Relaxed structures from a DFT study of interstitial H in amorphous In-Ga-Zn oxide (In:Ga:Zn = 1:3:2)

They can include metastable forms and reference structures, such as a clean host or a free molecule. Learned potentials proposed many of the starting structures, and made any amorphous part.

A periodic cell (Ga36HIn12O96Zn24, charge +1), relaxed in r2SCAN:
169
Lattice="12.7676 0 0 0 12.7676 0 0 0 12.7676" pbc="T T T"
Ga 2.468 5.888 0.009
O 8.796 6.418 0.18
O 3.57 4.418 0.342
O 11.357 0.3 0.428
Ga 8.921 3.929 0.52
Ga 7.216 7.389 0.466
In 12.387 4.36 0.609
O 5.7 6.297 0.607
O 4.292 9.067 0.723
O 7.221 9.39 0.799
Zn 9.456 0.288 1.029
O 0.483 8.483 0.953
Ga 2.383 9.153 1.078
Ga 11.741 9.493 1.135
Ga 8.844 10.215 1.093
O 6.502 0.875 1.153
Ga 12.575 1.381 1.271
O 8.977 2.119 1.326
O 11.581 6.33 1.278
O 6.702 3.86 1.435
O 2.53 7.258 1.431
O 10.025 8.829 1.372
Zn 2.424 12.253 1.531
Ga 5.382 12.329 1.633
O 1.239 5.176 1.706
Zn 4.386 7.014 1.932
Ga 7.274 2.24 2.046
Ga 0.55 6.922 2.021
Zn 5.635 9.565 1.964
O 2.599 2.576 2.096
O 11.923 2.893 2.12
In 9.622 6.682 2.205
O 9.416 4.524 2.295
O 0.868 0.38 2.402
O 7.512 7.072 2.417
O 2.268 10.498 2.369
O 9.011 11.505 2.445
Ga 2.696 4.327 2.546
Zn 6.324 5.273 2.644
O 3.972 0.101 2.689
O 11.884 10.3 2.778
O 4.231 5.302 3.041
O 5.874 11.166 3.017
Ga 10.554 3.417 3.243
O 5.221 8.236 3.326
In 0.786 11.323 3.648
Zn 2.111 1.551 3.668
O 0.241 7.59 3.754
Zn 10.409 11.36 3.805
O 7.082 2.016 3.864
Zn 11.355 8.599 3.912
Zn 7.591 11.046 3.922
Ga 6.864 7.638 4.131
O 10.117 1.896 4.244
O 1.886 4.671 4.244
O 9.991 7.22 4.175
Ga 4.191 11.948 4.308
O 6.622 5.796 4.517
O 11.423 4.405 4.59
O 7.794 9.196 4.56
O 11.945 12.216 4.746
Zn 5.398 1.853 4.816
Zn 3.464 5.788 4.755
O 2.935 7.641 4.826
O 2.325 12.437 4.837
Ga 8.469 1.407 4.889
Ga 4.372 8.724 4.925
O 3.547 2.321 5.029
Ga 0.412 4 5.021
O 8.651 12.281 5.018
O 0.698 2.135 5.157
Ga 1.232 8.133 5.211
O 10.673 9.9 5.189
O 3.836 10.398 5.28
Zn 10.073 5.693 5.429
O 5.468 12.748 5.434
O 0.977 9.997 5.459
In 11.61 1.262 5.648
O 8.698 4.34 5.911
O 5.749 7.987 5.868
Ga 6.937 4.787 5.996
In 9.186 8.758 6.041
O 5.767 3.304 6.307
Zn 2.215 1.161 6.365
Ga 2.351 11.005 6.437
Ga 3.844 3.432 6.521
In 11.95 10.961 6.545
O 3.429 5.233 6.634
O 8.411 1.597 6.731
O 0.487 4.582 6.819
O 9.814 7.03 6.888
O 0.99 7.399 6.88
Ga 8.823 12.196 6.892
O 3.448 12.391 7.236
O 10.621 12.589 7.186
Ga 1.8 5.81 7.349
O 0.861 12.237 7.313
Ga 5.379 12.341 7.287
O 11.289 2.362 7.376
Zn 9.347 3.308 7.427
O 8.889 10.299 7.509
O 6.478 5.689 7.582
Ga 5.824 7.414 7.574
Zn 6.755 2.07 7.675
O 2.868 2.482 7.743
O 7.232 12.172 7.786
O 5.316 10.52 7.918
Ga 12.125 3.852 8.037
O 11.812 9.581 8.035
O 2.405 9.897 8.001
H 3.259 12.392 8.225
Zn 0.777 8.779 8.329
O 10.466 4.64 8.426
Ga 7.136 10.354 8.41
O 5.358 1.09 8.459
O 7.08 8.448 8.472
O 4.307 7.647 8.576
Zn 10.841 0.949 8.848
Ga 4.027 9.486 8.784
O 7.641 3.321 8.927
In 10.088 6.69 8.877
Zn 10.274 10.024 9.084
Ga 1.085 12.318 9.15
O 1.872 5.774 9.158
Ga 6.907 5.004 9.286
In 3.819 1.87 9.571
O 2.846 12.624 9.702
O 12.608 3.738 9.797
Zn 3.759 6.088 9.758
O 8.22 6.145 9.845
O 10.152 11.895 9.937
O 12.65 0.83 9.955
O 9.565 8.467 9.97
O 10.005 2.191 10.1
Ga 7.803 7.955 10.123
O 5.345 4.979 10.243
O 0.731 8.152 10.192
O 0.383 11.062 10.24
O 7.442 10.585 10.262
Zn 10.737 4.016 10.413
Ga 0.566 6.305 10.385
Ga 8.255 2.449 10.502
O 11.436 6.24 10.45
O 4.403 9.86 10.569
Ga 0.614 2.384 10.72
O 2.38 2.7 10.733
Ga 8.52 11.95 10.824
O 7.597 0.766 10.863
Ga 0.57 9.55 11.325
O 3.256 6.858 11.44
In 11.662 12.086 11.412
O 6.584 8.08 11.482
In 3.389 11.491 11.455
O 4.874 2.293 11.599
O 7.754 3.663 11.803
Zn 4.522 8.178 11.752
Zn 6.267 10.135 11.776
Zn 6.052 0.85 11.998
O 0.856 5.471 11.966
Zn 10.547 6.417 12.154
O 11.782 10.134 12.196
In 5.611 4.348 12.303
O 10.526 4.272 12.331
O 2.046 10.098 12.26
O 2.72 0.292 12.643
O 0.497 2.452 12.609
O 9.009 11.561 12.565
O 5.311 11.74 12.565
In 2.944 2.386 12.76

A periodic cell (Ga36HIn12O96Zn24, charge +1), relaxed in HSE06:
169
Lattice="12.7676 0 0 0 12.7676 0 0 0 12.7676" pbc="T T T"
O 8.827 6.511 0.161
O 3.551 4.419 0.329
O 11.359 0.31 0.411
Ga 9.011 3.834 0.505
Ga 7.219 7.395 0.458
In 12.406 4.365 0.603
O 5.712 6.294 0.601
O 4.289 9.046 0.745
O 7.231 9.383 0.803
Zn 9.46 0.261 1.043
O 0.481 8.489 0.962
Ga 2.379 9.156 1.087
Ga 11.754 9.512 1.148
Ga 8.85 10.203 1.098
O 6.537 0.833 1.161
Ga 12.575 1.386 1.259
O 8.963 2.092 1.343
O 11.585 6.322 1.271
O 2.517 7.259 1.419
O 10.05 8.847 1.405
O 6.56 3.804 1.469
Zn 2.426 12.279 1.549
Ga 5.397 12.312 1.642
O 1.236 5.181 1.698
Zn 4.381 7.025 1.915
Ga 7.247 2.235 2.042
Ga 0.545 6.925 2.017
Zn 5.649 9.549 1.97
O 2.608 2.577 2.082
O 11.901 2.895 2.091
In 9.614 6.671 2.181
O 9.411 4.504 2.257
O 0.857 0.394 2.404
O 7.509 7.056 2.413
O 2.248 10.511 2.361
Ga 2.7 4.33 2.518
O 9.022 11.487 2.452
Zn 6.306 5.27 2.64
O 3.99 0.085 2.693
O 11.903 10.314 2.788
O 4.209 5.322 3.028
O 5.888 11.152 3.016
Ga 10.556 3.42 3.238
O 5.228 8.229 3.335
Zn 2.099 1.579 3.669
In 0.791 11.335 3.654
O 0.244 7.596 3.751
Zn 10.424 11.347 3.807
O 7.083 2.005 3.863
Zn 11.344 8.586 3.904
Zn 7.601 11.027 3.923
O 9.994 7.197 4.14
Ga 6.868 7.625 4.127
O 1.873 4.649 4.217
O 10.113 1.91 4.254
Ga 4.182 11.952 4.319
O 6.622 5.793 4.52
O 11.42 4.404 4.578
O 7.802 9.172 4.576
Zn 3.418 5.795 4.737
Zn 5.398 1.856 4.823
O 2.931 7.655 4.83
O 11.949 12.222 4.756
O 2.324 12.437 4.837
Ga 8.467 1.402 4.887
Ga 4.377 8.723 4.925
O 3.541 2.319 5.038
Ga 0.405 4.001 5.016
O 8.648 12.282 5.019
O 0.682 2.14 5.158
Ga 1.23 8.144 5.207
O 10.682 9.892 5.194
O 3.831 10.396 5.275
Zn 10.063 5.705 5.425
O 5.449 12.753 5.443
O 0.979 10.006 5.459
In 11.602 1.266 5.641
O 8.686 4.365 5.936
O 5.744 7.987 5.873
Ga 6.924 4.797 6.004
In 9.192 8.775 6.052
O 5.757 3.312 6.311
Zn 2.226 1.157 6.364
Ga 2.352 10.998 6.442
Ga 3.837 3.434 6.522
In 11.953 10.974 6.54
O 3.398 5.224 6.616
O 8.401 1.603 6.724
O 0.479 4.586 6.81
O 9.833 7.058 6.885
O 0.987 7.403 6.87
Ga 8.822 12.197 6.887
O 3.447 12.382 7.242
O 10.616 12.592 7.183
Ga 1.786 5.814 7.346
O 0.868 12.226 7.324
Ga 5.379 12.339 7.291
O 11.288 2.359 7.363
Zn 9.347 3.306 7.422
O 8.887 10.305 7.507
O 6.457 5.693 7.59
Ga 5.827 7.427 7.578
Zn 6.748 2.081 7.681
O 2.885 2.474 7.748
O 7.232 12.17 7.774
O 5.32 10.526 7.93
Ga 12.123 3.845 8.025
O 11.826 9.621 8.038
O 2.415 9.891 8
H 3.257 12.38 8.222
Zn 0.776 8.784 8.326
O 10.474 4.645 8.409
Ga 7.139 10.363 8.415
O 5.357 1.083 8.461
O 7.08 8.459 8.475
O 4.322 7.658 8.59
Ga 4.032 9.492 8.793
Zn 10.85 0.951 8.851
In 10.072 6.679 8.867
O 7.614 3.324 8.952
Zn 10.274 10.023 9.078
O 1.863 5.789 9.151
Ga 1.091 12.313 9.156
Ga 6.889 5.009 9.29
In 3.818 1.846 9.569
O 2.849 12.612 9.71
O 12.616 3.714 9.776
Zn 3.759 6.094 9.764
O 8.209 6.147 9.828
O 9.562 8.456 9.946
O 12.656 0.824 9.958
O 10.16 11.897 9.956
O 9.988 2.21 10.074
Ga 7.802 7.955 10.121
O 0.711 8.163 10.195
O 5.351 4.983 10.274
O 7.451 10.601 10.259
O 0.399 11.074 10.266
Zn 10.753 4.017 10.393
O 11.434 6.235 10.427
Ga 0.561 6.319 10.38
Ga 8.248 2.451 10.51
O 4.398 9.874 10.575
Ga 0.621 2.377 10.716
O 2.388 2.668 10.732
Ga 8.53 11.954 10.836
O 7.609 0.768 10.882
Ga 0.579 9.555 11.333
O 3.254 6.865 11.439
In 11.67 12.082 11.414
O 6.586 8.098 11.478
In 3.386 11.493 11.468
O 4.875 2.286 11.605
Zn 4.514 8.192 11.756
Zn 6.272 10.144 11.767
O 7.781 3.638 11.853
Zn 6.057 0.848 12.016
O 0.85 5.487 11.96
Zn 10.569 6.43 12.147
O 11.802 10.148 12.211
In 5.603 4.343 12.327
O 10.561 4.266 12.316
O 2.063 10.084 12.259
O 2.729 0.292 12.648
O 0.498 2.456 12.602
O 9.009 11.545 12.571
O 5.301 11.731 12.577
In 2.956 2.381 12.752
Ga 2.462 5.896 12.766

A periodic cell (Ga36In12O96Zn24), relaxed in r2SCAN:
168
Lattice="12.7676 0 0 0 12.7676 0 0 0 12.7676" pbc="T T T"
In 2.961 2.372 0.006
Ga 2.464 5.877 0.024
O 8.801 6.384 0.183
O 11.317 0.32 0.36
O 3.564 4.412 0.374
Ga 8.93 3.936 0.518
Ga 7.224 7.369 0.45
In 12.398 4.345 0.61
O 5.7 6.29 0.596
O 4.289 9.038 0.73
O 7.24 9.35 0.771
Zn 9.429 0.283 1.006
O 0.476 8.469 0.954
Ga 2.377 9.145 1.084
Ga 11.745 9.496 1.135
Ga 8.842 10.204 1.091
O 6.577 0.854 1.155
Ga 12.547 1.363 1.23
O 9 2.128 1.334
O 11.582 6.317 1.282
O 6.705 3.86 1.441
O 2.524 7.249 1.444
O 10.032 8.817 1.353
Zn 2.454 12.269 1.597
Ga 5.457 12.305 1.647
O 1.237 5.167 1.715
Zn 4.39 7.015 1.926
Zn 5.653 9.544 1.942
Ga 0.549 6.916 2.034
Ga 7.293 2.245 2.05
O 2.586 2.569 2.12
O 11.919 2.877 2.107
In 9.621 6.677 2.209
O 9.418 4.522 2.299
O 0.813 0.352 2.352
O 7.51 7.063 2.418
O 2.257 10.482 2.371
O 9.041 11.496 2.434
Ga 2.705 4.322 2.558
O 4.046 0.075 2.68
Zn 6.329 5.274 2.654
O 11.884 10.283 2.787
O 4.24 5.307 3.046
O 5.978 11.118 2.962
Ga 10.562 3.411 3.238
O 5.226 8.233 3.323
Zn 2.018 1.56 3.663
In 0.783 11.319 3.655
O 0.245 7.596 3.765
Zn 10.414 11.362 3.808
O 7.098 2.047 3.871
Zn 11.352 8.594 3.92
Zn 7.616 11.037 3.939
Ga 6.86 7.639 4.14
O 1.885 4.705 4.246
O 9.997 7.213 4.173
O 10.128 1.906 4.259
Ga 4.112 12.035 4.369
O 6.636 5.798 4.53
O 11.427 4.424 4.571
O 7.803 9.181 4.583
O 11.937 12.21 4.749
O 2.272 12.551 4.685
Zn 5.407 1.868 4.824
Zn 3.467 5.817 4.752
O 2.937 7.667 4.81
Ga 8.477 1.412 4.891
Ga 4.365 8.771 4.899
O 3.567 2.382 5.036
Ga 0.413 4.022 5.02
O 8.662 12.288 5.013
O 0.689 2.167 5.152
Ga 1.242 8.162 5.216
O 10.665 9.896 5.193
O 3.78 10.427 5.25
Zn 10.074 5.692 5.428
O 5.478 12.766 5.417
O 0.993 10.02 5.486
In 11.63 1.253 5.654
O 8.71 4.339 5.929
O 5.716 8.001 5.862
Ga 6.951 4.792 6.012
In 9.186 8.768 6.076
O 5.789 3.314 6.329
Zn 2.342 1.17 6.354
Ga 3.869 3.473 6.536
Ga 2.352 11.013 6.549
O 3.444 5.275 6.635
In 11.932 10.949 6.561
O 8.416 1.593 6.737
O 0.483 4.608 6.817
O 9.801 7.022 6.891
O 0.997 7.412 6.879
Ga 8.788 12.219 6.898
O 3.368 12.442 7.117
O 10.601 12.587 7.187
Ga 1.807 5.824 7.349
O 0.805 12.163 7.328
Ga 5.215 12.349 7.301
O 11.301 2.361 7.374
Zn 9.355 3.301 7.444
O 8.869 10.323 7.517
O 6.47 5.706 7.584
Ga 5.798 7.428 7.568
Zn 6.754 2.037 7.682
O 7.158 12.172 7.728
O 2.859 2.555 7.75
O 5.258 10.515 7.925
Ga 12.143 3.847 8.036
O 11.749 9.51 8.009
O 2.372 9.877 8.078
Zn 0.733 8.769 8.343
O 10.484 4.64 8.429
O 7.07 8.467 8.444
Ga 7.088 10.385 8.384
O 5.347 1.091 8.469
O 4.303 7.648 8.603
Zn 10.882 0.936 8.84
Ga 4.007 9.487 8.834
O 7.643 3.32 8.922
In 10.1 6.689 8.879
Zn 10.25 10.032 9.081
Ga 1.199 12.256 9.127
O 1.872 5.773 9.158
Ga 6.905 5.004 9.282
In 3.753 1.776 9.527
O 12.626 3.719 9.795
Zn 3.76 6.073 9.767
O 8.222 6.147 9.825
O 2.846 12.615 9.845
O 12.696 0.802 9.93
O 10.15 11.888 9.937
O 9.56 8.464 9.968
O 10.013 2.187 10.075
Ga 7.794 7.96 10.089
O 0.716 8.138 10.205
O 7.435 10.59 10.235
O 0.374 11.023 10.189
O 5.357 4.992 10.257
Zn 10.757 4.003 10.412
Ga 0.571 6.294 10.392
Ga 8.266 2.448 10.495
O 11.439 6.228 10.456
O 4.423 9.841 10.61
Ga 0.643 2.357 10.705
O 2.406 2.7 10.739
Ga 8.516 11.947 10.818
O 7.603 0.769 10.854
Ga 0.576 9.553 11.319
O 3.249 6.842 11.449
In 11.701 12.094 11.366
O 6.589 8.057 11.461
In 3.418 11.485 11.518
O 4.89 2.302 11.659
O 7.769 3.657 11.802
Zn 4.534 8.148 11.76
Zn 6.28 10.121 11.758
Zn 6.063 0.854 12.009
O 0.858 5.459 11.972
Zn 10.561 6.403 12.166
O 11.801 10.158 12.205
In 5.609 4.327 12.308
O 10.539 4.262 12.328
O 2.051 10.082 12.261
O 0.5 2.442 12.593
O 8.959 11.549 12.563
O 5.354 11.731 12.572
O 2.757 0.289 12.707

A periodic cell (Ga36In12O96Zn24), relaxed in HSE06:
168
Lattice="12.7676 0 0 0 12.7676 0 0 0 12.7676" pbc="T T T"
Ga 2.455 5.921 0.017
O 8.831 6.476 0.174
O 11.312 0.345 0.34
O 3.516 4.453 0.406
Ga 9.026 3.859 0.516
Ga 7.233 7.385 0.453
In 12.43 4.358 0.605
O 5.702 6.32 0.583
O 4.289 9.07 0.728
O 7.247 9.354 0.788
Zn 9.42 0.265 1.026
O 0.479 8.476 0.966
Ga 2.381 9.159 1.085
Ga 8.85 10.199 1.096
O 6.713 0.761 1.215
Ga 12.558 1.376 1.198
Ga 11.754 9.502 1.163
O 11.583 6.325 1.274
O 9.019 2.12 1.368
O 2.531 7.27 1.44
O 10.046 8.836 1.4
O 6.64 3.834 1.506
Zn 2.46 12.297 1.594
O 1.223 5.198 1.722
Ga 5.493 12.291 1.659
Zn 4.393 7.012 1.933
Ga 0.536 6.928 2.04
Zn 5.658 9.528 1.953
Ga 7.297 2.245 2.062
O 2.584 2.577 2.081
O 11.916 2.883 2.073
In 9.616 6.673 2.193
O 0.803 0.359 2.33
O 9.436 4.517 2.269
O 7.502 7.046 2.428
O 2.246 10.503 2.359
O 9.045 11.482 2.442
Ga 2.727 4.335 2.491
O 4.07 0.072 2.658
Zn 6.342 5.263 2.704
O 11.902 10.292 2.804
O 4.241 5.318 3.044
O 5.967 11.1 2.984
Ga 10.577 3.411 3.226
O 5.229 8.228 3.339
Zn 2.002 1.587 3.619
In 0.788 11.332 3.649
O 0.243 7.606 3.771
Zn 10.426 11.353 3.806
O 7.114 2.058 3.886
Zn 11.335 8.581 3.923
Zn 7.62 11.026 3.945
O 9.995 7.19 4.149
Ga 6.864 7.638 4.149
O 1.888 4.671 4.205
O 10.127 1.925 4.271
Ga 4.11 12.028 4.344
O 11.428 4.424 4.557
O 6.651 5.809 4.567
O 7.81 9.167 4.607
O 2.278 12.567 4.644
Zn 3.41 5.83 4.723
Zn 5.416 1.868 4.813
O 2.93 7.686 4.814
O 11.942 12.217 4.75
Ga 8.481 1.42 4.906
Ga 4.365 8.776 4.909
O 3.578 2.384 4.989
Ga 0.413 4.028 4.999
O 8.655 12.299 5.017
O 0.666 2.169 5.114
Ga 1.239 8.18 5.216
O 10.66 9.892 5.193
O 3.775 10.435 5.25
Zn 10.06 5.694 5.428
O 5.46 12.764 5.401
O 1.001 10.034 5.479
In 11.622 1.257 5.641
O 5.709 8.013 5.876
O 8.695 4.357 5.975
Ga 6.936 4.8 6.048
In 9.191 8.782 6.096
Zn 2.324 1.153 6.256
O 5.765 3.322 6.339
Ga 3.842 3.479 6.476
In 11.928 10.955 6.543
O 3.413 5.268 6.608
Ga 2.354 11.005 6.567
O 8.404 1.6 6.75
O 0.48 4.611 6.797
O 9.811 7.042 6.894
O 0.997 7.416 6.872
Ga 8.784 12.219 6.895
O 3.36 12.458 7.106
O 10.594 12.585 7.181
Ga 1.795 5.827 7.344
O 0.798 12.13 7.329
Ga 5.217 12.33 7.266
O 11.319 2.347 7.363
Zn 9.361 3.295 7.462
O 8.858 10.328 7.518
O 2.78 2.548 7.643
O 6.439 5.709 7.613
Ga 5.795 7.442 7.579
Zn 6.734 2.057 7.699
O 7.148 12.167 7.707
O 5.252 10.518 7.929
Ga 12.162 3.829 8.021
O 11.747 9.53 7.984
O 2.374 9.868 8.083
Zn 0.718 8.77 8.341
O 5.322 1.072 8.447
O 10.516 4.636 8.413
Ga 7.082 10.393 8.391
O 7.063 8.479 8.457
O 4.308 7.66 8.619
Zn 10.891 0.933 8.841
In 10.087 6.667 8.873
Ga 4.006 9.495 8.85
O 7.605 3.325 8.958
Zn 10.252 10.031 9.072
Ga 1.132 12.186 9.133
O 1.867 5.777 9.151
In 3.592 1.612 9.307
Ga 6.878 5.011 9.311
O 12.664 3.67 9.771
Zn 3.764 6.08 9.783
O 8.215 6.149 9.811
O 2.796 12.501 9.819
O 12.697 0.773 9.946
O 9.563 8.451 9.941
O 10.141 11.893 9.947
O 9.999 2.213 10.036
Ga 7.801 7.958 10.089
O 0.684 8.14 10.207
O 7.433 10.618 10.233
O 0.295 10.982 10.192
O 5.365 5.016 10.323
Zn 10.804 3.994 10.399
O 11.44 6.208 10.435
Ga 0.569 6.302 10.383
Ga 8.269 2.466 10.512
O 4.428 9.856 10.619
Ga 0.681 2.323 10.701
O 2.473 2.569 10.695
Ga 8.514 11.958 10.829
O 7.614 0.785 10.882
Ga 0.559 9.541 11.338
O 3.234 6.877 11.442
In 11.67 12.074 11.383
O 6.607 8.086 11.464
In 3.422 11.473 11.54
Zn 4.55 8.149 11.776
Zn 6.28 10.138 11.754
O 4.969 2.364 11.942
O 7.822 3.649 11.856
O 0.86 5.477 11.964
Zn 6.108 0.88 12.08
Zn 10.582 6.409 12.163
O 2.045 10.072 12.25
O 11.803 10.16 12.239
O 10.589 4.26 12.32
In 5.612 4.349 12.384
O 0.525 2.455 12.572
O 8.98 11.535 12.562
O 5.359 11.75 12.585
O 2.744 0.282 12.682
In 3.013 2.363 12.763

A periodic cell (Ga36HIn12O96Zn24, charge +1), relaxed in r2SCAN:
169
Lattice="12.7676 0 0 0 12.7676 0 0 0 12.7676" pbc="T T T"
Ga 2.467 5.856 0.026
In 2.92 2.345 0.058
O 8.797 6.37 0.179
O 11.22 0.31 0.287
O 3.557 4.378 0.386
Ga 7.219 7.356 0.442
Ga 8.971 3.901 0.519
In 12.399 4.33 0.617
O 5.674 6.306 0.551
O 4.276 9.038 0.724
O 7.21 9.331 0.793
O 0.469 8.442 0.948
Zn 9.337 0.261 0.985
Ga 2.369 9.111 1.076
Ga 11.729 9.463 1.105
Ga 8.822 10.178 1.083
O 6.666 0.777 1.183
Ga 12.436 1.333 1.173
O 11.575 6.295 1.281
O 10.013 8.792 1.318
O 8.985 2.122 1.352
O 2.525 7.222 1.444
O 6.601 3.821 1.474
Zn 2.422 12.214 1.549
Ga 5.458 12.281 1.622
O 1.231 5.146 1.725
Zn 4.397 7.001 1.923
Ga 0.536 6.897 2.035
Zn 5.629 9.534 1.952
Ga 7.272 2.24 2.069
O 11.906 2.849 2.111
O 0.725 0.285 2.249
O 2.583 2.56 2.163
In 9.604 6.663 2.2
O 9.408 4.507 2.301
O 7.479 7.027 2.412
O 2.247 10.452 2.364
O 9 11.47 2.427
O 4.024 0.078 2.585
Ga 2.709 4.324 2.57
Zn 6.338 5.245 2.696
O 11.846 10.257 2.759
O 4.249 5.301 3.049
O 5.894 11.115 3.009
Ga 10.563 3.412 3.252
O 5.203 8.226 3.33
Zn 1.774 1.487 3.501
In 0.749 11.265 3.622
O 0.227 7.589 3.76
Zn 10.387 11.357 3.79
O 7.06 2.065 3.893
Zn 11.326 8.586 3.905
Zn 7.585 11.037 3.929
Ga 6.846 7.642 4.134
O 9.988 7.201 4.157
O 10.111 1.91 4.262
O 1.908 4.703 4.256
Ga 4.128 11.996 4.255
O 2.265 12.559 4.537
O 11.459 4.409 4.583
O 6.64 5.81 4.557
O 7.796 9.18 4.558
Zn 3.477 5.84 4.74
O 11.926 12.205 4.717
O 2.918 7.681 4.827
Ga 8.456 1.424 4.887
Zn 5.39 1.896 4.916
Ga 4.345 8.787 4.906
Ga 0.445 4.007 5.023
O 8.629 12.3 4.999
O 0.691 2.127 5.127
Ga 1.218 8.165 5.204
O 10.643 9.896 5.176
O 3.753 10.451 5.245
O 3.574 2.444 5.337
O 5.412 0.004 5.382
Zn 10.105 5.707 5.427
O 0.976 10.022 5.47
In 11.596 1.232 5.65
O 8.761 4.347 5.929
O 5.707 8.028 5.862
Ga 7.018 4.827 6.035
Zn 2.336 1.111 6.089
In 9.16 8.78 6.074
O 5.875 3.352 6.368
In 11.904 10.942 6.545
Ga 2.328 11.006 6.547
O 3.483 5.381 6.641
O 8.435 1.599 6.738
Ga 4.022 3.618 6.671
O 0.584 4.547 6.83
O 9.784 7.035 6.885
O 0.949 7.425 6.875
Ga 8.758 12.232 6.884
O 3.273 12.514 7.084
O 10.582 12.587 7.169
Ga 1.821 5.888 7.329
O 0.771 12.128 7.318
Ga 5.143 12.373 7.255
O 11.327 2.355 7.366
Zn 9.381 3.299 7.447
O 8.826 10.345 7.502
O 6.471 5.72 7.6
Ga 5.782 7.436 7.56
Zn 6.798 1.999 7.723
O 7.11 12.211 7.7
O 5.203 10.559 7.915
Ga 12.16 3.847 8.018
O 11.713 9.502 7.993
O 2.358 9.884 8.074
O 3.128 3.023 8.198
O 5.249 1.162 8.345
Zn 0.701 8.799 8.341
O 10.521 4.656 8.402
O 7.032 8.497 8.441
Ga 7.041 10.419 8.366
O 4.28 7.65 8.591
H 2.614 3.707 8.666
Zn 10.891 0.928 8.83
Ga 3.992 9.488 8.837
O 7.657 3.322 8.939
In 10.114 6.701 8.872
O 1.904 5.691 9.142
Zn 10.215 10.041 9.057
Ga 1.233 12.238 9.105
Ga 6.913 5.005 9.292
In 3.91 1.703 9.772
O 12.671 3.695 9.771
Zn 3.795 6.093 9.775
O 8.231 6.153 9.816
O 2.893 12.578 9.832
O 12.714 0.774 9.914
O 10.147 11.889 9.92
O 9.555 8.47 9.951
O 10.039 2.21 10.053
Ga 7.79 7.967 10.064
O 0.735 8.102 10.179
O 7.41 10.613 10.208
O 0.406 10.997 10.168
O 5.365 4.969 10.274
Zn 10.8 4.019 10.396
Ga 0.593 6.259 10.384
Ga 8.301 2.463 10.507
O 11.45 6.204 10.452
O 4.423 9.811 10.61
Ga 0.636 2.319 10.717
O 7.616 0.779 10.824
O 2.402 2.656 10.784
Ga 8.515 11.942 10.799
Ga 0.582 9.519 11.298
In 11.714 12.059 11.333
O 3.24 6.829 11.449
O 6.605 8.063 11.452
In 3.417 11.44 11.523
O 4.905 2.238 11.689
Zn 6.29 10.108 11.747
O 7.77 3.632 11.841
Zn 4.553 8.116 11.777
O 0.868 5.425 11.967
Zn 6.139 0.825 12.05
Zn 10.559 6.392 12.162
O 11.802 10.127 12.174
O 10.556 4.242 12.319
In 5.608 4.329 12.334
O 2.039 10.056 12.26
O 0.465 2.417 12.595
O 8.891 11.52 12.551
O 5.362 11.721 12.556
O 2.727 0.268 12.674
